Relaxed surfaces of Mg2Ge3O8 (P63mc)

Miller indices refer to the conventional cell with roughly a = 5.7 Å, c = 9.6 Å. A slab's termination, or an adsorbate's site, needn't be the most stable one. Unless it was free, the lattice is the bulk crystal's, which may come from another functional.

A (0001) slab (12 Ge, 8 Mg and 32 O atoms), relaxed in r2SCAN with the first 26 atoms held:
52
Lattice="5.7487 0 0 -2.8743 4.9785 0 0 0 31.9369" pbc="T T F"
Mg 0 3.319 11.819
O 2.874 1.659 12.807
O 0 1.601 12.91
O -1.488 4.178 12.91
O 1.488 4.178 12.91
Ge 1.405 0.811 13.843
Ge 4.344 0.811 13.843
Ge 2.874 3.356 13.843
O 0 0 14.866
O 2.874 0.194 14.917
O 1.605 2.392 14.917
O 4.143 2.392 14.917
Mg 0 3.319 15.459
Mg 2.874 1.659 16.478
O 0 3.319 17.466
O 1.386 0.8 17.569
O 4.362 0.8 17.569
O 2.874 3.378 17.569
Ge 0 1.622 18.502
Ge -1.469 4.167 18.502
Ge 1.469 4.167 18.502
O 0 0 19.525
O -1.269 2.586 19.576
O 1.269 2.586 19.576
O 0 4.784 19.576
Mg 2.874 1.659 20.118
Mg 2.874 1.659 7.477
O 1.344 0.776 8.122
O 4.404 0.776 8.122
O 0 3.319 8.121
O 2.874 3.426 8.122
Ge 0 1.647 9.11
Ge -1.448 4.155 9.11
Ge 1.448 4.155 9.11
O 0 0 10.1
O -1.296 2.571 10.19
O 1.296 2.571 10.19
O 0 4.816 10.19
Mg 2.874 1.659 10.868
Mg 0 3.319 21.123
O 2.874 1.659 22.097
O 0 1.636 22.278
O -1.457 4.16 22.278
O 1.457 4.16 22.278
Ge 1.435 0.828 23.254
Ge 4.314 0.828 23.254
Ge 2.874 3.322 23.254
Mg 0 3.319 23.909
O 0 0 24.205
O 2.874 0.188 24.217
O 1.6 2.395 24.217
O 4.149 2.395 24.217

A (11-20) slab (24 Ge, 16 Mg and 64 O atoms), relaxed in r2SCAN:
104
Lattice="9.318 0 0 0 9.957 0 0 0 26.1534" pbc="T T F"
O 7.962 2.786 7
O 3.303 7.171 7
O 1.812 4.229 7.278
O 6.471 5.728 7.278
Ge 7.103 4.086 7.64
Ge 2.444 5.871 7.64
Mg 8.544 1.638 8.558
Mg 3.885 8.319 8.558
O 3.48 0.258 8.77
O 1.193 1.887 8.826
O 5.947 3.307 8.811
O 1.288 6.65 8.811
O 5.852 8.07 8.826
O 8.139 9.699 8.77
Ge 2.047 3.483 8.927
Ge 6.706 6.474 8.927
Mg 4.866 1.641 8.989
O 7.977 4.874 9.044
O 3.318 5.083 9.044
Mg 0.207 8.316 8.989
O 3.356 2.576 9.868
O 8.015 7.381 9.868
Ge 2.284 0.862 10.014
Ge 6.943 9.095 10.014
O 6.045 0.73 10.195
O 1.386 9.227 10.195
Ge 6.924 4.038 10.33
O 1.228 4.355 10.261
O 5.887 5.602 10.261
Ge 2.265 5.919 10.33
O 8.004 2.494 10.362
O 3.345 7.463 10.362
O 1.434 1.71 11.534
O 6.093 8.247 11.534
O 3.33 0.106 11.58
Ge 7.004 1.497 11.625
Mg 3.885 3.401 11.591
Mg 8.544 6.556 11.591
Ge 2.345 8.46 11.625
O 7.989 9.851 11.58
O 5.891 3.203 11.691
Mg 0.247 3.311 11.716
O 7.989 4.705 11.743
O 3.33 5.252 11.743
Mg 4.906 6.646 11.716
O 1.232 6.754 11.691
Ge 2.302 0.916 12.93
O 8.037 2.482 12.93
O 3.378 7.475 12.93
Ge 6.961 9.041 12.93
O 6.004 0.698 12.962
O 1.345 9.259 12.962
O 3.378 2.496 13.223
Ge 6.961 4.063 13.223
O 1.345 4.28 13.191
O 6.004 5.677 13.191
Ge 2.302 5.894 13.223
O 8.037 7.461 13.223
O 3.33 0.273 14.411
Mg 4.906 1.667 14.437
Mg 0.247 8.29 14.437
O 7.989 9.684 14.411
O 1.232 1.776 14.462
Ge 2.345 3.481 14.529
Ge 7.004 6.476 14.529
O 5.891 8.181 14.462
Mg 8.544 1.578 14.562
O 6.093 3.268 14.619
O 7.989 4.873 14.573
O 3.33 5.084 14.573
O 1.434 6.689 14.619
Mg 3.885 8.379 14.562
Ge 2.265 0.94 15.823
O 3.345 2.485 15.791
O 8.004 7.472 15.791
Ge 6.924 9.017 15.823
O 5.887 0.623 15.893
O 1.228 9.334 15.893
O 1.386 4.249 15.959
O 6.045 5.708 15.959
Ge 6.943 4.117 16.139
Ge 2.284 5.84 16.139
O 8.015 2.403 16.285
O 3.356 7.554 16.285
O 3.318 0.105 17.109
O 7.977 9.852 17.109
Ge 6.706 1.496 17.226
Mg 0.207 3.338 17.164
Mg 4.866 6.619 17.164
Ge 2.047 8.461 17.226
O 1.288 1.671 17.342
O 5.852 3.092 17.327
O 1.193 6.865 17.327
O 5.947 8.286 17.342
O 8.139 4.721 17.383
O 3.48 5.236 17.383
Mg 3.885 3.341 17.596
Mg 8.544 6.616 17.596
Ge 2.444 0.893 18.514
Ge 7.103 9.064 18.514
O 6.471 0.749 18.875
O 1.812 9.208 18.875
O 3.303 2.192 19.153
O 7.962 7.765 19.153

A (10-10) slab (18 Ge, 12 Mg and 48 O atoms), relaxed in r2SCAN:
78
Lattice="5.7487 0 0 0 9.318 0 0 0 29.2554" pbc="T T F"
O 2.874 2.974 7.084
O 0 3.112 7.082
Ge 1.384 2.364 7.988
Ge 4.364 2.364 7.988
O 1.449 6.25 8.053
O 4.3 6.25 8.053
O 0 1.203 8.572
Mg 2.874 4.934 8.698
Mg 2.874 7.571 8.739
O 2.874 1.254 8.839
Ge 0 6.821 8.869
O 1.595 3.424 9.477
O 4.154 3.424 9.477
O 1.266 8.079 9.789
O 4.483 8.079 9.789
Mg 0 0.258 10.423
Ge 2.874 2.213 10.47
Mg 0 3.957 10.474
O 2.874 6.125 10.509
O 0 5.934 10.574
O 1.448 1.411 11.303
O 4.301 1.411 11.303
Ge 1.467 7.041 11.366
Ge 4.281 7.041 11.366
O 0 8.089 11.993
O 2.874 3.339 12.061
O 2.874 8.045 12.188
O 0 3.426 12.314
Ge 1.469 2.354 12.916
Ge 4.28 2.354 12.916
O 1.5 6.077 12.961
O 4.249 6.077 12.961
O 2.874 1.415 13.702
O 0 1.322 13.776
Mg 0 4.995 13.8
Ge 2.874 7.013 13.795
Mg 0 8.643 13.833
O 1.275 3.428 14.497
O 4.474 3.428 14.497
O 1.6 8.087 14.758
O 4.149 8.087 14.758
Mg 2.874 3.985 15.423
Mg 2.874 0.336 15.456
Ge 0 2.354 15.461
O 2.874 5.981 15.479
O 0 6.074 15.553
O 1.375 1.418 16.294
O 4.374 1.418 16.294
Ge 1.405 7.013 16.34
Ge 4.343 7.013 16.34
O 2.874 8.085 16.942
O 0 3.386 17.067
O 0 7.998 17.194
O 2.874 3.43 17.262
Ge 1.407 2.382 17.889
Ge 4.342 2.382 17.889
O 1.427 6.07 17.953
O 4.322 6.07 17.953
O 2.874 1.275 18.682
O 0 1.466 18.747
Mg 2.874 4.917 18.832
Ge 0 6.872 18.786
Mg 2.874 8.616 18.781
O 1.609 3.42 19.466
O 4.14 3.42 19.466
O 1.279 8.083 19.779
O 4.469 8.083 19.779
Ge 2.874 2.162 20.387
O 0 5.913 20.416
Mg 0 2.912 20.517
Mg 0 0.275 20.557
O 2.874 5.862 20.683
O 1.426 1.591 21.202
O 4.323 1.591 21.202
Ge 1.49 7.023 21.267
Ge 4.259 7.023 21.267
O 0 7.633 22.171
O 2.874 7.771 22.174

A (10-12) slab (18 Ge, 12 Mg and 48 O atoms), relaxed in r2SCAN with the first 28 atoms held:
78
Lattice="5.7487 0 0 0 13.6369 0 0 0 24.4098" pbc="T T F"
O 2.874 11.623 10.446
O 0 11.65 10.562
O 1.488 4.247 11.109
O 4.261 4.247 11.109
Mg 0 1.01 11.249
Ge 2.874 5.485 11.228
O 1.605 6.922 11.354
O 4.143 6.922 11.354
O 1.605 13.599 11.486
O 4.143 13.599 11.486
Ge 1.405 11.711 11.783
Ge 4.344 11.711 11.783
Mg 2.874 8.524 11.993
O 1.386 9.897 12.203
O 4.362 9.897 12.203
Mg 0 6.616 12.383
O 0 2.381 12.714
O 2.874 2.494 12.75
Ge 1.469 3.708 12.891
Ge 4.279 3.708 12.891
O 2.874 11.994 12.988
Mg 2.874 0.494 13.127
O 2.874 5 13.084
O 0 11.818 13.084
O 0 4.892 13.253
Ge 0 9.934 13.446
O 0 7.988 13.848
O 2.874 8.015 13.963
O 2.874 1.643 7.269
O 1.381 8.074 7.772
O 4.368 8.074 7.772
Mg 2.874 4.617 7.916
Mg 2.874 9.579 8.038
O 1.248 10.644 7.95
O 4.501 10.644 7.95
Ge 0 9.37 8.056
O 1.352 3.571 8.194
O 4.396 3.571 8.194
Ge 1.572 1.842 8.535
Ge 4.177 1.842 8.535
Mg 0 12.124 8.571
O 1.446 13.599 8.792
O 4.303 13.599 8.792
O 2.874 6.023 9.318
O 0 6.181 9.314
Mg 0 4.186 9.547
Ge 1.401 7.417 9.476
Ge 4.347 7.417 9.476
O 0 1.996 9.586
O 2.874 1.765 9.883
O 0 8.648 9.856
O 2.874 8.552 9.873
Ge 2.874 13.458 9.968
O 1.36 0.572 14.508
O 4.388 0.572 14.508
Ge 0 1.856 14.613
Mg 2.874 11.022 14.581
O 1.281 3.242 14.856
O 4.467 3.242 14.856
O 1.305 9.975 14.954
O 4.444 9.975 14.954
Mg 0 4.828 15.22
Ge 1.433 8.066 15.181
Ge 4.316 8.066 15.181
O 1.378 6.208 15.457
O 4.371 6.208 15.457
Mg 2.874 2.966 16.046
O 2.874 12.394 16.09
Ge 1.456 0.009 16.204
Ge 4.292 0.009 16.204
Mg 0 10.419 16.345
Ge 2.874 6.02 16.363
O 0 8.356 16.392
O 0 1.262 16.52
O 2.874 7.918 16.52
O 0 12.434 16.567
O 2.874 1.081 16.852
O 2.874 4.558 17.208
